Relaxed structures: amorphous Si63B24Al13 oxynitride with 63% N

A learned potential made each cell by melting and quenching, and DFT then relaxed it at 0 K.

A cell of the glass, with its volume free (Al5B10N37O21Si27), relaxed in r2SCAN+rVV10:
100
Lattice="10.4579 0 0 0 10.4579 0 0 0 10.4579" pbc="T T T"
N 9.168 1.681 0.261
Si 5.921 2.645 0.436
Al 6.643 5.757 0.439
B 9.405 3.204 0.485
N 6.077 7.687 0.623
N 4.356 3.354 0.784
B 9.708 0.689 1.002
N 2.014 9.722 1.037
B 2.215 5.015 1.07
N 8.319 6.092 1.166
Al 4.212 7.071 1.407
N 6.924 9.928 1.392
B 0.739 9.248 1.571
N 9.059 3.686 1.776
O 5.387 5.597 1.804
N 10.101 10.189 1.814
N 6.045 1.824 1.936
B 9.12 5.178 1.928
Si 7.093 8.257 1.937
B 6.94 0.705 2.133
N 2.949 5.534 2.05
O 0.677 7.974 2.074
Si 4.268 4.414 2.159
Si 2.934 9.866 2.494
O 3.537 0.911 2.631
N 3.989 8.538 2.59
O 10.063 5.681 2.806
N 8.603 8.151 2.826
Si 4.783 1.818 3.144
Si 10.094 7.275 3.116
Si 8.775 2.794 3.234
N 7.862 0.977 3.333
N 6.335 7.858 3.437
O 10.278 2.174 3.488
Al 8.993 9.902 3.517
N 4.36 3.466 3.598
O 1.968 9.676 3.775
Si 4.848 8.286 3.99
B 7.628 7.758 4.081
N 8.156 3.645 4.432
N 5.514 0.973 4.456
B 6.973 1.084 4.555
Si 0.269 1.338 4.759
N 0.091 7.709 4.764
N 8.106 6.595 4.875
N 10.199 10.278 4.869
O 8.04 8.949 4.954
Si 1.03 9.158 4.998
O 5.984 4.978 5.1
O 1.732 1.854 5.215
Si 4.619 4.125 5.229
Si 7.629 4.978 5.182
N 4.379 8.185 5.537
O 0.917 4.482 5.632
Si 9.04 7.788 5.678
N 7.246 1.241 5.958
N 3.627 5.403 5.95
Si 5.422 1.256 6.194
Si 1.137 2.987 6.23
O 10.057 2.116 6.275
N 4.63 2.814 6.398
O 1.809 9.243 6.36
Si 4.518 6.814 6.563
Si 2.101 5.07 6.695
O 8.063 5.047 6.81
Si 8.531 1.601 7.011
Al 3.406 9.108 7.034
O 6.038 6.638 7.136
N 4.574 0.212 7.245
N 2.313 3.417 7.33
N 8.601 7.866 7.32
B 3.633 2.817 7.465
Si 7.572 6.449 7.526
O 1.286 5.776 7.869
N 3.658 7.432 7.867
N 8.707 0.283 8.211
N 8.071 2.707 8.206
Si 8.29 9.092 8.515
Si 4.031 0.602 8.821
O 2.629 10.003 8.766
N 3.842 2.355 8.853
O 6.712 9.236 8.941
Si 8.064 4.182 9.141
N 7.856 5.988 9.135
B 3.606 6.742 9.101
O 3.992 5.298 9.181
Si 8.07 1.43 9.358
Al 0.635 5.113 9.374
Si 3.499 3.819 9.838
N 9.653 4.028 9.798
O 6.527 1.386 9.913
O 8.869 8.44 9.924
O 0.132 6.591 10.114
Si 9.024 6.814 10.226
Si 3.006 9.171 10.201
N 4.505 10.099 10.215
N 6.777 3.973 10.278
N 3.292 7.482 10.299
N 1.918 4.29 10.431
Si 6.01 9.332 10.423

A cell of the glass, with its volume free (Al6B10N36O22Si26), relaxed in r2SCAN+rVV10:
100
Lattice="10.7801 0 0 0 10.7801 0 0 0 10.7801" pbc="T T T"
N 1.766 0.419 0.146
Si 3.835 4.201 0.094
N 7.163 6.308 0.253
N 9.836 1.078 0.446
N 7.117 2.086 0.484
B 8.162 7.377 0.534
Al 1.926 2.229 0.624
B 6.479 5.146 0.664
N 3.281 5.532 0.994
Al 5.392 1.643 1.144
Si 0.411 0.305 1.166
B 10.05 8.868 1.204
N 3.556 2.84 1.256
Si 1.579 5.686 1.27
Si 8.512 1.685 1.376
N 8.966 7.968 1.615
O 0.968 4.291 1.904
N 6.766 4.62 1.913
N 0.201 9.645 2.044
O 1.026 1.571 2.214
N 9.164 3.011 2.243
O 8.078 0.532 2.478
Si 3.63 5.939 2.623
Si 8.116 4.245 2.823
N 2.023 6.54 2.84
O 5.256 1.81 2.859
Si 10.518 3.864 2.908
Si 3.941 2.754 2.966
O 5.014 6.614 3.042
N 9.533 5.222 3.195
Si 8.416 8.255 3.261
Al 5.873 5.1 3.404
O 6.863 8.635 3.447
N 4.087 4.374 3.632
B 8.701 0.193 3.656
Si 0.143 9.676 3.815
Si 1.307 1.757 3.878
O 2.906 1.928 3.916
N 9.231 9.65 3.895
N 7.169 4.137 4.246
N 0.482 3.195 4.382
Si 1.608 6.919 4.511
O 0.946 8.423 4.464
N 0.578 0.399 4.577
O 9.027 1.156 4.597
Si 9.588 5.93 4.746
N 8.558 7.232 4.678
Al 7.065 8.364 5.182
B 10.203 1.081 5.297
N 0.467 5.869 5.253
Al 3.623 4.87 5.359
N 3.008 6.605 5.469
Si 7.773 4.027 5.759
O 9.316 4.593 5.811
Si 0.664 4.241 5.902
O 7.35 9.881 6.022
O 2.344 3.881 6.137
O 5.899 7.584 6.158
O 7.649 2.548 6.419
O 6.951 5.095 6.613
N 10.323 1.507 6.672
N 4.342 5.045 7.197
Si 3.273 6.569 7.157
O 3.886 1.925 7.6
B 6.993 2.283 7.559
Si 7.365 10.227 7.563
B 10.392 2.584 7.707
Al 3.251 3.552 7.731
N 0.375 3.824 7.705
Si 5.703 7.856 7.713
O 6.737 0.953 7.91
Si 5.995 4.979 7.892
O 1.888 6.3 7.994
N 4.02 7.866 7.962
Si 10.102 0.469 8.051
N 8.948 10.001 8.241
O 6.301 9.243 8.32
N 6.496 3.342 8.424
O 0.732 10.565 8.475
N 6.321 6.516 8.621
O 10.512 7.674 8.57
Si 4.321 0.916 8.759
B 3.323 8.797 8.778
N 9.768 1.945 8.867
N 3.491 10.257 8.853
Si 1.138 7.129 9.214
Si 9.442 8.696 9.262
Si 1.075 4.238 9.433
N 2.807 3.911 9.487
N 2.121 8.496 9.556
Si 1.877 10.22 9.578
B 7.146 6.863 9.711
N 8.15 7.89 9.936
Si 6.216 2.841 10.024
N 4.969 1.582 10.104
B 10.276 2.073 10.202
N 0.526 3.006 10.45
N 0.903 5.851 10.387
N 5.514 4.367 10.565
O 10.275 9.14 10.636

A cell of the glass, with its volume free (Al5B10N37O21Si27), relaxed in r2SCAN+rVV10:
100
Lattice="10.279 0 0 0 10.279 0 0 0 10.279" pbc="T T T"
N 0.97 6.678 0.128
N 6.308 8.404 0.085
Si 0.859 0.757 0.273
N 8.858 8.669 0.298
N 10.27 4.306 0.675
O 3.736 7.871 0.686
Si 3.593 1.972 0.79
Si 0.159 8.055 0.767
N 1.37 9.45 0.824
O 7.085 0.464 0.935
O 2 1.728 0.905
N 5.464 5.791 0.92
N 4.188 0.263 0.962
Si 5.826 9.749 1.048
N 9.707 0.943 1.22
O 2.802 5.148 1.221
O 7.798 6.101 1.247
Si 8.485 10.038 1.347
Si 1.187 5.395 1.37
B 9.548 3.691 1.826
Si 4.255 4.789 1.819
B 6.642 6.315 1.839
N 4.092 3.047 2.024
N 8.22 3.514 2.13
N 0.172 8.059 2.492
N 5.51 9.184 2.637
N 0.354 3.134 2.683
Si 1.265 9.36 2.726
Si 9.937 1.617 2.843
Si 3.995 9.862 2.771
O 8.247 9.709 2.937
O 6.447 6.952 3.01
N 0.992 5.589 3.129
O 4.714 5.195 3.324
N 2.768 8.864 3.322
B 8.031 3.166 3.479
B 6.192 8.189 3.478
N 0.757 0.496 3.595
O 3.739 0.937 3.562
Si 3.621 2.526 3.698
Si 0.162 6.973 3.827
N 8.664 1.948 3.99
Si 0.856 4.036 4.003
B 7.723 9.655 4.21
O 8.936 6.526 4.302
N 7.392 4.207 4.401
Si 5.709 4.458 4.416
N 2.096 2.833 4.536
N 4.865 2.984 4.709
N 6.785 8.654 4.676
Si 1.367 1.262 5.087
B 8.91 1.228 5.24
Si 8.574 5.209 5.191
N 0.811 7.862 5.161
Al 2.514 8.719 5.172
N 8.146 0.045 5.434
N 10.092 4.401 5.36
N 2.32 0.194 6.006
B 4.627 3.511 6.017
N 5.253 4.878 6.024
N 10.106 1.576 6.096
O 3.777 8.007 6.126
Si 7.336 9 6.289
Si 0.004 8.063 6.657
N 7.883 5.571 6.807
Al 0.027 3.407 6.87
N 8.59 7.957 6.917
N 4.162 2.868 7.22
Si 6.481 4.696 7.17
O 5.99 9.01 7.257
O 0.346 9.545 7.303
O 1.603 3.029 7.434
O 6.772 3.049 7.377
Si 4.452 8.4 7.529
B 8.082 6.784 7.655
O 0.959 7.224 7.725
Si 1.97 10.166 7.659
Si 9.873 0.943 7.831
O 8.347 0.489 8.198
Si 2.89 3.483 8.154
N 9.492 2.637 8.386
O 0.132 4.969 8.406
N 3.28 9.403 8.428
Si 5.302 2.92 8.493
N 2.874 5.189 8.53
B 4.277 5.643 8.517
N 4.656 7.022 8.588
Al 7.706 2.115 8.678
N 5.498 4.714 8.675
Si 1.311 6.08 8.783
N 1.033 0.786 8.86
N 7.722 6.832 9.024
O 6.086 1.873 9.398
Si 9.59 3.97 9.458
O 3.699 2.748 9.564
O 7.953 3.956 9.617
B 7.696 7.991 9.933
Al 7.041 5.363 10.041
Si 5.021 7.259 10.252
Al 3.055 9.269 10.253

A cell of the glass, with its volume free (Al6B10N36O22Si26), relaxed in r2SCAN+rVV10:
100
Lattice="10.5568 0 0 0 10.5568 0 0 0 10.5568" pbc="T T T"
Si 1.707 2.393 0.028
Si 6.64 1.81 0.159
N 5.487 3.125 0.283
O 0.073 6.648 0.663
B 7.336 5.69 0.832
O 6.508 6.758 1.204
N 9.153 1.065 1.435
Al 2.437 0.554 1.582
O 8.294 5.239 1.643
N 2.35 5.419 1.596
O 1.465 2.111 1.664
Al 5.552 0.042 1.826
N 6.519 1.712 1.984
Si 5.426 3.127 2.02
Si 0.987 6.344 2.008
O 9.643 9.125 2.013
B 9.181 10.413 2.069
O 6.116 9.069 2.245
O 3.813 3.136 2.287
O 1.434 7.874 2.453
N 3.912 0.15 2.598
Si 6.374 7.559 2.629
Si 2.752 4.293 2.767
Al 8.235 1.794 2.992
N 1.373 0.01 3.144
N 5.988 4.279 3.15
Al 8.784 5.996 3.113
O 9.77 2.86 3.204
N 0.028 5.707 3.241
N 7.87 7.548 3.448
O 8.493 10.476 3.403
Al 0.734 1.852 3.503
Si 8.884 8.831 3.526
O 5.223 6.873 3.584
Si 1.044 8.921 3.594
N 1.587 3.542 3.852
Si 2.987 10.423 3.953
Si 10.384 4.211 4.066
Si 5.051 5.362 4.198
N 3.419 4.921 4.287
Si 7.063 3.97 4.493
N 8.522 4.874 4.533
N 7.468 2.317 4.599
N 10.214 8.571 4.589
N 2.534 8.857 4.661
B 2.543 3.955 4.926
O 2.943 0.829 5.222
O 0.231 1.654 5.242
O 6.226 10.417 5.273
N 6.039 4.958 5.541
Si 6.522 1.434 5.654
N 10.415 4.034 5.835
B 2.081 8.368 5.802
N 5.079 2.297 5.896
B 10.357 2.574 6.131
O 2.638 3.322 6.135
Si 3.482 1.934 6.242
Si 9.051 5.021 6.222
B 6.026 9.409 6.184
Si 10.103 8.067 6.259
O 7.007 8.49 6.312
N 9.01 6.764 6.737
N 1.265 7.821 6.733
O 4.833 9.359 6.903
Si 6.369 4.865 7.195
O 9.608 9.33 7.17
N 7.975 4.207 7.283
N 6.96 1.521 7.373
N 9.797 2.195 7.477
Si 7.53 7.484 7.496
Si 5.371 2.223 7.629
O 1.325 1.02 7.947
N 3.857 1.424 7.877
N 6.256 6.421 7.936
Si 8.203 2.597 7.997
B 4.292 8.988 8.124
N 5.538 3.791 8.233
B 0.277 1.809 8.381
N 2.89 9.335 8.36
Si 1.686 8.079 8.469
Si 2.689 0.499 8.726
Si 9.411 9.222 8.809
N 7.814 8.539 8.924
B 5.27 6.792 8.993
N 5.113 8.311 9.151
N 0.183 8.32 9.298
N 1.873 6.725 9.483
O 9.346 0.035 9.576
Si 6.429 9.256 9.635
N 0.208 2.222 9.794
N 7.998 2.293 9.757
Si 5.623 4.46 9.801
N 4.574 5.81 9.765
O 2.468 3.695 10.06
B 0.625 7.161 10.09
O 7.099 5.085 10.183
Al 2.838 5.405 10.315
N 2.576 0.868 10.364
Si 9.377 1.459 10.371
N 6.134 0.126 10.464

A cell of the glass, with its volume free (Al5B10N37O21Si27), relaxed in r2SCAN+rVV10:
100
Lattice="10.3827 0 0 0 10.3827 0 0 0 10.3827" pbc="T T T"
Si 6.77 7.046 0.211
Si 2.592 7.123 0.16
Si 0.284 3.519 0.718
N 7.013 5.432 0.756
O 1.369 4.741 0.871
O 0.329 8.936 0.886
N 8.208 9.939 0.896
N 3.29 0.227 1.052
O 7.387 2.834 1.109
B 6.794 9.689 1.194
N 5.912 0.417 1.375
N 6.358 8.272 1.357
B 4.496 0.276 1.783
O 4.804 2.797 1.789
N 2.352 7.022 1.904
Si 9.572 9.529 1.88
Si 6.317 2.01 1.986
Si 1.996 5.391 2.199
N 10.181 3.192 2.338
Si 7.332 5.318 2.465
Al 2.221 0.252 2.558
N 9.028 5.403 2.699
N 0.172 0.318 2.754
B 4.127 3.359 2.799
O 3.326 4.547 2.791
B 10.116 4.55 2.909
B 2.987 7.92 2.921
O 4.34 7.821 3.063
Si 5.99 7.97 3.059
O 4.304 0.302 3.161
O 6.39 4.279 3.227
N 9.413 8.427 3.163
Si 0.368 1.945 3.345
N 2.076 1.865 3.432
O 0.948 5.108 3.417
N 7.098 6.727 3.395
Si 8.836 6.912 3.58
N 6.679 1.825 3.691
N 2.204 8.991 3.719
N 4.36 3.059 4.25
N 6.428 9.127 4.205
Al 0.249 9.345 4.192
Al 5.724 0.387 4.264
Si 6.099 3.247 4.46
Al 3.325 4.597 4.77
Si 2.929 2.083 4.87
N 10.13 2.11 4.912
O 9.64 6.539 4.917
B 2.814 9.473 4.972
O 3.822 6.165 5.094
O 8.705 4.069 5.325
N 3.137 0.493 5.519
B 9.037 2.765 5.58
N 2.383 3.432 5.767
Si 6.553 8.837 5.876
N 6.393 3.967 5.953
N 3.497 8.724 5.973
N 10.225 9.845 5.965
B 7.641 4.64 6.076
B 4.115 10.016 6.165
Si 10.2 1.137 6.349
N 5.559 10.303 6.333
Si 4.069 7.149 6.367
Si 9.703 6.052 6.464
N 5.75 7.466 6.593
N 8.064 8.486 6.631
B 9.534 8.694 6.644
N 8.651 1.927 6.7
N 8.05 5.731 6.899
N 10.36 7.545 7.077
Si 1.53 3.624 7.215
N 0.59 5.129 7.201
N 0.898 2.002 7.516
Si 7.206 7.136 7.493
N 2.997 6.555 7.591
O 5.097 2.142 7.689
Al 5.912 3.65 7.71
Si 1.264 6.689 7.835
Si 5.563 0.65 7.99
Si 8.138 1.96 8.328
O 5.078 5.016 8.284
O 2.573 3.991 8.447
Si 3.56 5.28 8.625
N 7.112 0.53 8.684
N 7.365 3.398 8.817
O 4.327 10.351 8.796
O 9.409 9.056 9.031
Si 0.706 1.346 9.103
N 7.058 7.466 9.099
N 9.391 1.246 9.28
N 1.53 10.184 9.263
N 1.198 7.255 9.489
Si 8.422 10.247 9.591
Si 0.504 8.813 9.664
Si 3.163 9.977 9.865
O 3.472 8.403 10.15
O 3.479 5.815 10.166
O 1.11 2.348 10.341
Si 7.746 3.981 10.348
O 9.379 4.129 10.336

A cell of the glass, with its volume free (Al6B10N36O22Si26), relaxed in r2SCAN+rVV10:
100
Lattice="10.2958 0 0 0 10.2958 0 0 0 10.2958" pbc="T T T"
Si 6.943 2.657 0.203
O 6.267 6.756 0.3
Si 7.602 5.842 0.385
B 0.806 8.347 0.419
O 0.298 1.624 0.524
O 2.938 2.557 0.579
Al 1.896 4.256 0.692
N 7.305 9.23 0.85
Si 3.365 9.551 0.82
N 5.644 1.861 0.895
N 9.874 8.569 1.174
N 8.131 2.046 1.289
N 0.083 4.113 1.276
N 1.971 8.643 1.287
Si 4.185 1.826 1.62
Si 9.743 2.504 1.621
B 8.489 8.765 1.609
Al 6.931 0.641 1.671
N 8.092 5.68 2.027
N 3.953 0.162 2.147
N 2.72 4.958 2.165
Si 9.869 5.385 2.306
Si 0.751 8.313 2.45
N 0.816 6.6 2.483
B 2.175 6.15 2.71
O 4.186 2.785 2.924
N 8.369 8.716 3.142
Si 3.89 4.342 3.195
N 10.025 2.302 3.345
Si 6.986 5.289 3.333
N 5.264 5.432 3.265
N 6.415 0.412 3.408
O 2.978 6.984 3.522
N 5.435 8.238 3.515
O 0.435 9.452 3.567
Si 4.883 9.948 3.556
B 9.362 9.524 3.861
N 9.688 5.022 3.957
Si 4.54 6.886 3.994
Si 9.136 3.477 4.237
Si 7.061 8.136 4.198
N 7.394 3.734 4.28
N 7.44 6.428 4.607
O 3.286 4.347 4.716
N 9.013 0.274 4.783
Si 7.281 0.397 4.867
Si 10.235 1.483 4.929
B 9.128 6.085 4.857
N 4.047 0.077 4.999
O 9.856 7.266 4.972
B 6.436 2.994 5.144
N 7.004 9.115 5.623
N 6.382 1.68 5.688
O 9.479 2.789 5.695
O 5.601 4.007 5.675
O 4.579 6.863 5.662
O 1.548 8.525 5.762
Al 2.414 9.978 5.75
N 1.318 1.159 5.856
Al 7.225 5.09 5.998
Si 3.979 3.917 6.112
O 9.002 5.409 6.139
Si 4.824 1.001 6.251
Si 0.317 7.724 6.322
O 1.541 3.769 6.594
N 3.754 2.329 6.704
Al 0.198 4.762 6.923
B 4.038 6.484 6.872
Si 2.013 2.278 6.988
O 3.846 5.146 7.161
Si 6.769 9.36 7.316
N 0.918 6.427 7.374
O 7.216 4.345 7.517
N 9.437 8.251 7.515
N 5.241 10.107 7.463
O 2.799 9.762 7.579
N 8.02 0.114 7.81
N 3.62 7.353 7.944
B 9.249 9.677 7.974
Si 4.185 9.028 8.278
B 7.902 1.434 8.389
N 9.007 2.406 8.535
O 9.657 4.927 8.504
O 6.569 8.191 8.469
N 10.281 0.052 8.639
Si 8.295 3.989 8.64
Si 2.187 6.593 8.638
Si 9.859 6.952 8.635
N 1.666 2.189 8.702
Al 1.571 9.642 8.816
O 6.773 1.908 8.98
Si 0.083 1.646 9.183
N 1.047 7.791 9.399
O 2.21 5.316 9.604
B 2.476 1.659 9.825
O 8.741 6.714 9.825
N 2.645 0.297 9.992
N 4.575 8.892 10.016
N 7.406 4.269 10.073
Si 6.234 8.333 10.139
